Relaxed surfaces of SrN2 (I4/mmm)

Miller indices refer to the conventional cell with roughly a = 3.8 Å, c = 6.2 Å. A slab's termination, or an adsorbate's site, needn't be the most stable one. Unless it was free, the lattice is the bulk crystal's, which may come from another functional.

A (110) slab (16 N and 8 Sr atoms), relaxed in r2SCAN+rVV10:
24
Lattice="5.3857 0 0 0 6.2849 0 0 0 23.4786" pbc="T T F"
N 2.693 0.624 7.694
N 0 2.518 7.694
N 0 3.766 7.694
N 2.693 5.661 7.694
Sr 0 0 7.78
Sr 2.693 3.142 7.78
Sr 2.693 0 10.398
N 0 0.632 10.383
N 2.693 2.511 10.383
Sr 0 3.142 10.398
N 2.693 3.774 10.383
N 0 5.653 10.383
Sr 0 0 13.08
N 2.693 0.632 13.096
N 0 2.511 13.096
Sr 2.693 3.142 13.08
N 0 3.774 13.096
N 2.693 5.653 13.096
Sr 2.693 0 15.698
Sr 0 3.142 15.698
N 0 0.624 15.785
N 2.693 2.518 15.785
N 2.693 3.766 15.785
N 0 5.661 15.785

A (001) slab (8 N and 4 Sr atoms), relaxed in r2SCAN+rVV10:
12
Lattice="3.8083 0 0 0 3.8083 0 0 0 26.0859" pbc="T T F"
N 1.904 1.904 7.725
Sr 0 0 8.392
N 1.904 1.904 8.988
N 0 0 10.813
Sr 1.904 1.904 11.476
N 0 0 12.074
N 1.904 1.904 14.012
Sr 0 0 14.61
N 1.904 1.904 15.273
N 0 0 17.098
Sr 1.904 1.904 17.693
N 0 0 18.361

A (101) slab (16 N and 8 Sr atoms), relaxed in r2SCAN+rVV10 with the first 12 atoms held:
24
Lattice="3.8083 0 0 0 7.3487 0 0 0 27.1257" pbc="T T F"
Sr 1.904 1.701 10.957
Sr 0 5.375 10.957
N 0 0.176 12.259
N 1.904 3.85 12.259
N 0 1.252 12.912
N 1.904 4.927 12.912
Sr 0 3.402 14.214
Sr 1.904 7.076 14.214
N 1.904 1.877 15.516
N 0 5.551 15.516
N 1.904 2.953 16.169
N 0 6.627 16.169
Sr 1.904 3.668 7.891
Sr 0 7.342 7.891
N 0 2.124 8.988
N 1.904 5.798 8.988
N 0 3.223 9.649
N 1.904 6.897 9.649
Sr 0 1.438 17.326
Sr 1.904 5.112 17.326
N 0 3.61 18.711
N 1.904 7.284 18.711
N 1.904 0.935 19.277
N 0 4.609 19.277

A (211) slab (28 N and 14 Sr atoms), relaxed in r2SCAN+rVV10 with the first 18 atoms held:
42
Lattice="7.3487 0 0 -3.4016 7.5456 0 0 0 26.2495" pbc="T T F"
Sr 0 1.922 10.988
Sr -1.701 5.695 10.988
N 2.149 0.798 11.645
N 0.449 4.57 11.645
N 3.226 0.235 11.974
N 1.525 4.007 11.974
Sr 3.674 2.883 12.632
Sr 1.974 6.656 12.632
N 5.824 1.759 13.289
N 4.123 5.532 13.289
N -0.449 1.196 13.618
N -2.149 4.969 13.618
Sr 1.701 0.071 14.275
Sr 0 3.844 14.275
N 2.149 2.72 14.933
N 0.449 6.493 14.933
N 3.226 2.157 15.262
N 1.525 5.93 15.262
Sr 0.147 0.07 7.793
Sr -1.554 3.843 7.793
N 0.454 2.661 8.405
N -1.247 6.434 8.405
N 1.512 2.07 8.727
N -0.189 5.843 8.727
Sr 3.646 0.91 9.364
Sr 1.945 4.683 9.364
N 4.139 3.607 9.928
N 2.438 7.379 9.928
N 5.208 3.049 10.303
N 3.507 6.822 10.303
Sr 5.392 1.064 15.906
Sr 3.691 4.837 15.906
N -1.508 3.665 16.508
N -3.208 7.437 16.508
N -0.462 3.087 16.849
N -2.163 6.86 16.849
Sr 1.6 1.876 17.437
Sr -0.101 5.649 17.437
N 3.758 0.718 18.153
N 2.057 4.49 18.153
N 4.753 0.173 18.43
N 3.052 3.946 18.43

A (312) slab (40 N and 20 Sr atoms), relaxed in r2SCAN+rVV10 with the first 24 atoms held:
60
Lattice="8.2769 0 0 1.2679 9.7931 0 0 0 26.8706" pbc="T T F"
N 1.908 4.328 11.299
N 6.047 4.328 11.299
N 1.112 8.2 11.973
N 5.25 8.2 11.973
Sr 4.138 2.962 12.198
Sr 8.277 2.962 12.198
N 4.295 7.516 12.423
N 8.433 7.516 12.423
N 2.23 1.596 13.098
N 6.368 1.596 13.098
Sr 2.386 6.151 13.323
Sr 6.525 6.151 13.323
N 1.274 0.912 13.548
N 5.413 0.912 13.548
N 4.616 4.785 14.222
N 8.755 4.785 14.222
Sr 4.772 9.339 14.447
Sr 8.911 9.339 14.447
N 3.661 4.101 14.672
N 7.799 4.101 14.672
N 2.864 7.974 15.347
N 7.002 7.974 15.347
Sr 1.752 2.735 15.572
Sr 5.891 2.735 15.572
Sr 1.275 9.674 7.886
Sr 5.414 9.674 7.886
N 3.496 8.43 8.648
N 7.635 8.43 8.648
Sr 2.375 3.093 8.972
Sr 6.513 3.093 8.972
N 2.53 7.762 9.088
N 6.668 7.762 9.088
N 0.484 1.816 9.674
N 4.623 1.816 9.674
Sr 4.733 6.457 10.011
Sr 8.871 6.457 10.011
N 3.648 1.139 10.166
N 7.786 1.139 10.166
N 2.852 5.02 10.816
N 6.99 5.02 10.816
Sr 3.014 9.601 11.086
Sr 7.153 9.601 11.086
N 1.908 7.296 15.825
N 6.047 7.296 15.825
N 3.95 1.393 16.421
N 8.088 1.393 16.421
Sr 4.144 5.996 16.619
Sr 8.283 5.996 16.619
N 2.998 0.735 16.871
N 7.137 0.735 16.871
N 2.208 4.605 17.636
N 6.346 4.605 17.636
Sr 2.314 9.247 17.665
Sr 6.452 9.247 17.665
N 1.334 4.005 18.077
N 5.472 4.005 18.077
N 4.521 7.873 18.606
N 8.659 7.873 18.606
N 3.614 7.235 18.966
N 7.752 7.235 18.965

A (310) slab (36 N and 18 Sr atoms), relaxed in r2SCAN+rVV10:
54
Lattice="6.2849 0 0 0 12.0429 0 0 0 26.2386" pbc="T T F"
N 0.609 10.986 7.671
N 5.676 10.986 7.671
Sr 3.142 11.068 7.888
N 0.604 7.24 8.82
N 5.681 7.24 8.82
Sr 0 1.221 9.046
N 2.511 1.252 8.982
N 3.774 1.252 8.982
Sr 3.142 7.332 9.074
Sr 0 9.652 10.016
N 2.499 9.658 10.019
N 3.786 9.658 10.019
N 0.621 3.586 10.168
N 5.664 3.586 10.168
Sr 3.142 3.517 10.25
Sr 0 6.002 11.223
N 2.505 6.027 11.218
N 3.78 6.027 11.218
N 0.631 12.037 11.362
Sr 3.142 12.02 11.379
N 5.654 12.037 11.362
N 0.628 8.451 12.475
Sr 3.142 8.455 12.499
N 5.657 8.451 12.475
Sr 0 2.382 12.586
N 2.51 2.387 12.558
N 3.775 2.387 12.558
N 0.632 4.839 13.679
Sr 3.142 4.843 13.651
N 5.653 4.839 13.679
Sr 0 10.814 13.738
N 2.514 10.818 13.762
N 3.771 10.818 13.762
Sr 0 7.249 14.858
N 2.512 7.232 14.875
N 3.773 7.232 14.875
N 0.638 1.199 15.021
Sr 3.142 1.224 15.014
N 5.647 1.199 15.021
Sr 0 3.709 15.987
N 2.522 3.64 16.068
N 3.763 3.64 16.068
N 0.644 9.61 16.218
Sr 3.142 9.616 16.221
N 5.641 9.61 16.218
Sr 3.142 6.005 17.19
Sr 0 11.937 17.164
N 0.632 5.975 17.255
N 5.653 5.975 17.255
N 2.538 12.029 17.418
N 3.747 12.029 17.418
Sr 0 8.2 18.348
N 2.533 8.283 18.567
N 3.752 8.283 18.567

A (312) slab (40 N and 20 Sr atoms), relaxed in r2SCAN+rVV10:
60
Lattice="8.2769 0 0 1.2679 9.7931 0 0 0 25.9712" pbc="T T F"
N 2.893 1.964 7.834
N 7.026 1.961 7.835
Sr 3.037 6.442 8.052
Sr 7.176 6.443 8.053
N 2.009 1.313 8.202
N 6.142 1.309 8.203
N 1.123 5.246 8.885
N 5.262 5.247 8.884
Sr 1.323 9.705 9.14
Sr 5.46 9.704 9.141
N 4.29 4.62 9.358
N 8.428 4.619 9.358
N 3.536 8.371 9.881
N 7.676 8.371 9.881
Sr 2.345 3.262 10.199
Sr 6.483 3.261 10.199
N 2.577 7.709 10.388
N 6.717 7.71 10.388
N 0.463 1.829 11.039
N 4.602 1.829 11.04
Sr 4.797 6.395 11.326
Sr 8.934 6.395 11.327
N 3.649 1.127 11.467
N 7.788 1.127 11.467
N 2.885 4.997 12.222
N 7.023 4.996 12.222
Sr 3.021 9.562 12.411
Sr 7.16 9.562 12.41
N 1.926 4.308 12.661
N 6.064 4.308 12.661
N 1.094 8.22 13.31
N 5.233 8.221 13.31
Sr 4.137 2.966 13.561
Sr 8.276 2.966 13.56
N 4.274 7.532 13.749
N 8.412 7.531 13.749
N 2.241 1.608 14.505
N 6.38 1.608 14.505
Sr 2.363 6.133 14.645
Sr 6.5 6.133 14.645
N 1.289 0.906 14.932
N 5.428 0.906 14.931
N 4.58 4.819 15.583
N 8.72 4.819 15.583
Sr 4.814 9.267 15.773
Sr 8.952 9.266 15.772
N 3.621 4.157 16.091
N 7.761 4.157 16.09
N 2.869 7.909 16.613
N 7.007 7.908 16.613
Sr 1.697 2.823 16.832
Sr 5.837 2.824 16.83
N 1.897 7.282 17.087
N 6.035 7.281 17.087
N 3.887 1.426 17.768
N 8.021 1.422 17.769
Sr 4.121 6.086 17.918
Sr 8.26 6.086 17.919
N 3.004 0.774 18.136
N 7.136 0.771 18.137

A (310) slab (36 N and 18 Sr atoms), relaxed in r2SCAN+rVV10:
54
Lattice="6.2849 0 0 0 12.0429 0 0 0 25.0343" pbc="T T F"
N 2.531 0.087 7.668
N 3.754 0.087 7.668
N 0.612 6.11 7.668
N 5.673 6.11 7.668
Sr 0 0.164 7.87
Sr 3.142 6.187 7.87
N 0.628 2.398 8.946
N 5.657 2.398 8.946
N 2.514 8.422 8.945
N 3.771 8.422 8.945
Sr 3.142 2.352 9.03
Sr 0 8.375 9.029
Sr 0 4.787 10.018
N 2.508 4.829 10.048
N 3.777 4.829 10.048
Sr 3.142 10.809 10.019
N 0.635 10.851 10.05
N 5.65 10.851 10.05
N 2.51 1.204 11.322
N 3.775 1.204 11.322
N 0.632 7.226 11.319
N 5.653 7.226 11.319
Sr 0 1.209 11.361
Sr 3.142 7.231 11.359
N 0.628 3.613 12.517
Sr 3.142 3.613 12.517
N 5.657 3.613 12.517
Sr 0 9.634 12.517
N 2.515 9.634 12.517
N 3.77 9.634 12.517
N 0.632 0 13.715
N 5.653 0 13.715
Sr 0 6.017 13.673
N 2.51 6.022 13.713
N 3.775 6.022 13.713
Sr 3.142 12.037 13.675
Sr 0 2.439 15.016
N 2.508 2.397 14.986
N 3.777 2.397 14.986
N 0.635 8.418 14.985
N 5.65 8.418 14.985
Sr 3.142 8.459 15.015
Sr 3.142 4.874 16.004
Sr 0 10.894 16.006
N 0.628 4.828 16.088
N 5.657 4.828 16.088
N 2.514 10.846 16.09
N 3.771 10.846 16.09
Sr 3.142 1.039 17.164
Sr 0 7.062 17.165
N 0.612 1.116 17.366
N 5.673 1.116 17.366
N 2.531 7.138 17.366
N 3.754 7.138 17.366

A (411) slab (48 N and 24 Sr atoms), relaxed in r2SCAN+rVV10:
72
Lattice="7.3487 0 0 0.5455 13.5733 0 0 0 26.366" pbc="T T F"
Sr 2.448 11.067 7.876
N 4.275 2.927 8.143
N 4.484 9.758 8.095
N 5.281 2.347 8.27
N 5.508 9.135 8.267
Sr 0.103 1.11 8.79
Sr 7.643 7.975 8.816
N 2.442 6.658 8.941
N 3.47 6.064 9.116
N 2.698 13.349 9.056
N 3.788 12.741 9.233
Sr 5.616 4.733 9.629
Sr 5.925 11.5 9.598
N 0.756 10.314 9.812
N 0.394 3.47 9.939
N 1.848 9.664 10.021
N 1.435 2.824 10.144
Sr 3.958 8.413 10.418
Sr 3.607 1.52 10.451
N 5.817 0.371 10.805
N 6.098 7.158 10.761
N 7.188 6.519 10.936
N 7.442 13.325 11.021
Sr 1.96 5.236 11.263
Sr 2.226 12.035 11.41
N 4.114 4.005 11.635
N 4.402 10.81 11.779
N 5.191 3.383 11.861
N 5.492 10.196 11.922
Sr 7.323 2.135 12.333
Sr 7.641 8.943 12.263
N 2.438 7.675 12.61
N 2.134 0.881 12.663
N 3.212 0.26 12.835
N 3.509 7.042 12.79
Sr 5.658 5.799 13.155
Sr 5.913 12.582 13.212
N 0.465 4.548 13.531
N 0.713 11.339 13.576
N 1.543 3.926 13.704
N 1.784 10.706 13.756
Sr 3.703 2.673 14.033
Sr 3.929 9.438 14.103
N 6.079 8.185 14.445
N 5.834 1.424 14.506
N 7.169 7.571 14.587
N 6.911 0.802 14.732
Sr 1.996 6.346 14.956
Sr 2.261 13.145 15.104
N 4.128 5.056 15.345
N 4.383 11.863 15.431
N 5.208 4.437 15.56
N 5.473 11.224 15.605
Sr 7.418 3.289 15.914
Sr 7.613 9.968 15.948
N 2.241 1.984 16.222
N 2.374 8.718 16.345
N 3.283 1.338 16.428
N 3.466 8.067 16.555
Sr 5.409 0.075 16.738
Sr 5.645 6.881 16.768
N 0.432 5.641 17.134
N 1.522 5.033 17.311
N 0.752 12.317 17.252
N 1.78 11.723 17.425
Sr 3.928 10.407 17.55
Sr 3.571 3.7 17.576
N 5.742 2.466 18.093
N 6.063 9.246 18.098
N 6.749 1.888 18.22
N 7.087 8.624 18.271
Sr 1.774 7.314 18.49

A (323) slab (44 N and 22 Sr atoms), relaxed in r2SCAN+rVV10:
66
Lattice="7.3487 0 0 3.4016 13.1514 0 0 0 25.7746" pbc="T T F"
Sr 1.69 0.207 7.879
N 7.516 2.37 7.999
N 9.11 9.07 8.044
N 1.274 2.673 8.493
N 2.825 9.311 8.468
Sr 8.786 11.65 8.707
Sr 7.218 4.91 8.757
N 3.778 0.672 8.928
N 5.63 7.101 8.874
N 6.634 7.454 9.441
N 4.847 0.943 9.508
Sr 5.098 9.785 9.591
Sr 3.392 3.235 9.657
N 3.567 12.142 9.679
N 1.886 5.503 9.878
N 4.638 12.42 10.312
N 2.931 5.809 10.456
Sr 7.041 1.583 10.563
N 5.591 3.95 10.612
Sr 8.809 8.103 10.57
N 7.276 10.442 10.62
N 6.652 4.243 11.247
N 8.336 10.758 11.223
Sr 6.755 13.038 11.513
N 1.868 2.227 11.65
Sr 5.085 6.485 11.557
N 3.614 8.809 11.609
N 2.964 2.553 12.189
N 4.695 9.146 12.17
Sr 3.125 11.414 12.401
Sr 1.403 4.825 12.486
N 5.533 0.539 12.611
N 7.262 7.159 12.608
N 6.617 0.868 13.167
N 8.347 7.488 13.164
Sr 5.127 3.201 13.288
Sr 6.808 9.765 13.376
N 3.566 5.472 13.586
N 5.238 12.033 13.608
N 4.661 5.799 14.126
Sr 1.446 1.542 14.219
N 6.32 12.371 14.168
Sr 3.178 8.14 14.262
N 7.226 3.783 14.528
N 8.946 10.421 14.554
N 8.287 4.076 15.162
Sr 6.838 6.443 15.212
N 10.005 10.737 15.156
Sr 8.474 13.076 15.207
N 3.6 2.218 15.319
N 5.294 8.758 15.463
N 4.645 2.524 15.898
Sr 3.138 4.791 16.118
N 6.365 9.036 16.095
Sr 4.835 11.395 16.187
N 7.248 0.573 16.338
N 9.031 7.081 16.267
N 2.752 7.353 16.847
N 0.903 0.929 16.905
Sr 6.661 3.118 17.018
Sr 8.495 9.526 17.067
N 5.255 5.353 17.282
N 7.111 11.867 17.308
N 8.178 12.102 17.731
N 6.362 5.657 17.775
Sr 4.839 7.82 17.896

A (411) slab (48 N and 24 Sr atoms, net moment 0.3 μB), relaxed in r2SCAN+rVV10 with the first 30 atoms held:
72
Lattice="7.3487 0 0 0.5455 13.5733 0 0 0 26.9144" pbc="T T F"
N 5.824 0.353 11.355
N 6.097 7.139 11.355
N 7.173 6.513 11.538
N 7.446 13.3 11.538
Sr 1.974 5.263 11.904
Sr 2.246 12.05 11.904
N 4.123 4.013 12.269
N 4.396 10.8 12.269
N 5.199 3.387 12.452
N 5.472 10.174 12.452
Sr 7.349 2.137 12.818
Sr 7.621 8.924 12.818
N 2.149 0.887 13.183
N 2.422 7.674 13.183
N 3.226 0.261 13.366
N 3.498 7.048 13.366
Sr 5.648 5.797 13.731
Sr 5.921 12.584 13.731
N 0.449 4.547 14.097
N 0.721 11.334 14.097
N 1.525 3.921 14.28
N 1.798 10.708 14.28
Sr 3.674 2.671 14.645
Sr 3.947 9.458 14.645
N 5.824 1.421 15.011
N 6.097 8.208 15.011
N 6.9 0.795 15.194
N 7.173 7.582 15.194
Sr 1.974 6.332 15.559
Sr 2.246 13.118 15.559
N 6.656 12.807 7.764
N 7.661 12.219 7.915
Sr 2.447 11.053 8.448
N 4.54 9.682 8.599
N 4.264 2.905 8.697
N 5.27 2.339 8.844
N 5.557 9.067 8.78
Sr 0.106 1.055 9.291
Sr 0.329 7.919 9.398
N 2.465 6.615 9.532
N 2.727 13.37 9.584
N 3.496 6.027 9.712
N 3.789 12.73 9.772
Sr 5.966 11.491 10.086
Sr 5.626 4.756 10.24
N 0.754 10.275 10.377
N 0.415 3.484 10.469
N 1.862 9.642 10.555
N 1.466 2.86 10.666
Sr 3.644 1.539 10.987
Sr 3.969 8.396 10.975
N 4.11 5.047 15.945
N 4.39 11.882 15.956
N 5.477 11.234 16.145
N 5.181 4.412 16.165
Sr 7.393 3.263 16.45
Sr 7.614 9.998 16.512
N 2.191 1.952 16.827
N 2.37 8.736 16.921
N 3.258 1.331 16.994
N 3.455 8.076 17.125
Sr 5.394 0.057 17.212
Sr 5.63 6.882 17.339
N 0.409 5.621 17.686
N 0.755 12.388 17.763
N 1.492 4.999 17.878
N 1.778 11.78 17.94
Sr 3.919 10.447 18.09
Sr 3.51 3.715 18.202
N 6.048 9.264 18.649
N 7.068 8.635 18.825
Sr 1.744 7.3 19.05

A (314) slab (44 N and 22 Sr atoms), relaxed in r2SCAN+rVV10:
66
Lattice="8.2769 0 0 3.5045 11.5217 0 0 0 25.7238" pbc="T T F"
N 1.212 1.029 7.914
N 5.351 1.029 7.914
Sr 3.54 6.645 8.245
Sr 7.679 6.645 8.245
N 2.103 0.681 8.571
N 6.241 0.681 8.571
N 2.973 9.151 8.781
N 7.111 9.151 8.781
Sr 1.861 3.34 9.139
Sr 5.999 3.34 9.139
N 5.432 5.999 9.53
N 9.57 5.999 9.53
N 3.902 8.884 9.51
N 8.041 8.884 9.51
Sr 7.573 11.478 10.093
Sr 11.712 11.478 10.093
N 2.266 5.664 10.309
N 6.404 5.664 10.309
N 3.724 2.662 10.489
N 7.863 2.663 10.489
Sr 5.826 8.251 11.047
Sr 9.964 8.251 11.047
N 4.671 2.357 11.271
N 8.809 2.357 11.271
N 5.368 10.919 11.58
N 9.507 10.919 11.58
Sr 4.17 5.049 11.815
Sr 8.309 5.049 11.815
N 6.329 10.643 12.341
N 10.468 10.643 12.341
N 3.65 7.696 12.489
N 7.789 7.696 12.489
Sr 2.386 1.792 12.862
Sr 6.525 1.792 12.862
N 4.626 7.409 13.235
N 8.765 7.409 13.235
N 1.947 4.463 13.383
N 6.086 4.463 13.383
Sr 4.106 10.056 13.909
Sr 8.245 10.056 13.909
N 2.908 4.186 14.144
N 7.047 4.186 14.144
N 4.24 1.227 14.453
N 8.378 1.227 14.453
Sr 2.451 6.854 14.677
Sr 6.59 6.854 14.677
N 1.048 0.921 15.234
N 5.186 0.921 15.234
N 6.011 9.441 15.415
N 10.15 9.441 15.415
Sr 4.842 3.627 15.631
Sr 8.98 3.627 15.631
N 4.375 6.221 16.214
N 8.513 6.221 16.214
N 2.845 9.106 16.194
N 6.983 9.106 16.194
Sr 2.911 0.244 16.585
Sr 7.05 0.244 16.585
N 5.304 5.955 16.943
N 9.442 5.955 16.943
N 2.67 2.903 17.153
N 6.808 2.903 17.153
Sr 4.736 8.46 17.479
Sr 8.875 8.46 17.479
N 3.56 2.554 17.809
N 7.698 2.554 17.81

A (101) slab (16 N and 8 Sr atoms), relaxed in r2SCAN+rVV10:
24
Lattice="3.8083 0 0 0 7.3487 0 0 0 29.0802" pbc="T T F"
N 0 4.157 7.905
N 0 5.2 8.435
Sr 1.904 3.746 9.806
Sr 0 7.266 9.886
N 0 2.132 10.888
N 1.904 5.799 10.957
N 0 3.201 11.581
N 1.904 6.909 11.6
Sr 1.904 1.699 12.883
Sr 0 5.349 12.92
N 0 0.169 14.212
N 1.904 3.854 14.226
N 0 1.249 14.853
N 1.904 4.934 14.867
Sr 0 3.404 16.195
Sr 1.904 7.102 16.158
N 1.904 1.901 17.497
N 0 5.543 17.479
N 0 6.653 18.122
N 1.904 2.97 18.191
Sr 1.904 5.186 19.193
Sr 0 1.356 19.275
N 1.904 7.251 20.642
N 1.904 0.945 21.173

A (201) slab (24 N and 12 Sr atoms), relaxed in r2SCAN+rVV10:
36
Lattice="3.8083 0 0 0 13.1341 0 0 0 25.7878" pbc="T T F"
N 1.904 12.121 7.783
N 1.904 0.106 8.073
Sr 0 6.072 8.094
N 0 8.441 8.682
Sr 1.904 2.5 8.971
N 0 9.577 9.033
N 1.904 4.89 9.398
N 1.904 6.125 9.829
Sr 0 12.006 9.8
N 0 1.256 10.397
N 0 2.492 10.728
Sr 1.904 8.432 10.68
Sr 0 4.927 11.449
N 1.904 10.833 11.368
N 1.904 12.044 11.723
N 0 7.316 12.32
Sr 1.904 1.35 12.399
N 0 8.512 12.699
N 1.904 3.765 13.087
Sr 0 10.927 13.388
N 1.904 4.961 13.466
N 0 0.233 14.063
Sr 1.904 7.349 14.338
N 0 1.444 14.417
Sr 0 3.845 15.106
N 1.904 9.784 15.058
N 1.904 11.021 15.389
Sr 1.904 0.271 15.986
N 0 6.152 15.957
N 0 7.387 16.389
N 1.904 2.7 16.752
Sr 0 9.776 16.816
N 1.904 3.835 17.104
Sr 1.904 6.205 17.694
N 0 12.17 17.713
N 0 0.155 18.003

A (301) slab (36 N and 18 Sr atoms), relaxed in r2SCAN+rVV10:
54
Lattice="3.8083 0 0 0 19.2356 0 0 0 26.5987" pbc="T T F"
Sr 1.904 2.854 7.881
N 1.904 5.29 8.187
N 0 14.959 8.265
N 1.904 6.467 8.433
N 0 16.102 8.446
Sr 0 18.564 9.106
Sr 1.904 8.832 9.212
N 0 1.758 9.297
N 1.904 11.317 9.509
N 0 3.032 9.59
N 1.904 12.48 9.749
Sr 0 5.439 10.166
Sr 1.904 15.003 10.272
N 1.904 17.43 10.645
N 0 7.872 10.673
N 1.904 18.696 10.847
N 0 9.129 10.957
Sr 1.904 1.965 11.316
Sr 0 11.533 11.524
N 1.904 4.427 11.925
N 0 13.984 11.957
N 1.904 5.653 12.194
N 0 15.222 12.2
Sr 0 17.718 12.62
Sr 1.904 8.111 12.709
N 0 0.953 13.077
N 0 2.183 13.326
N 1.904 10.579 13.27
N 1.904 11.809 13.52
Sr 0 4.652 13.886
Sr 1.904 14.279 13.977
N 0 7.11 14.401
N 1.904 16.775 14.397
N 1.904 18.013 14.639
N 0 8.336 14.67
Sr 1.904 1.228 15.073
Sr 0 10.797 15.281
N 1.904 3.634 15.638
N 0 13.301 15.752
N 1.904 4.891 15.922
N 0 14.567 15.954
Sr 0 16.994 16.326
Sr 1.904 7.324 16.429
N 0 0.282 16.849
N 1.904 9.73 17.006
N 0 1.445 17.088
N 1.904 11.004 17.3
Sr 0 3.93 17.384
Sr 1.904 13.434 17.493
N 0 6.295 18.162
N 1.904 15.895 18.153
N 1.904 17.038 18.334
N 0 7.473 18.408
Sr 0 9.908 18.716
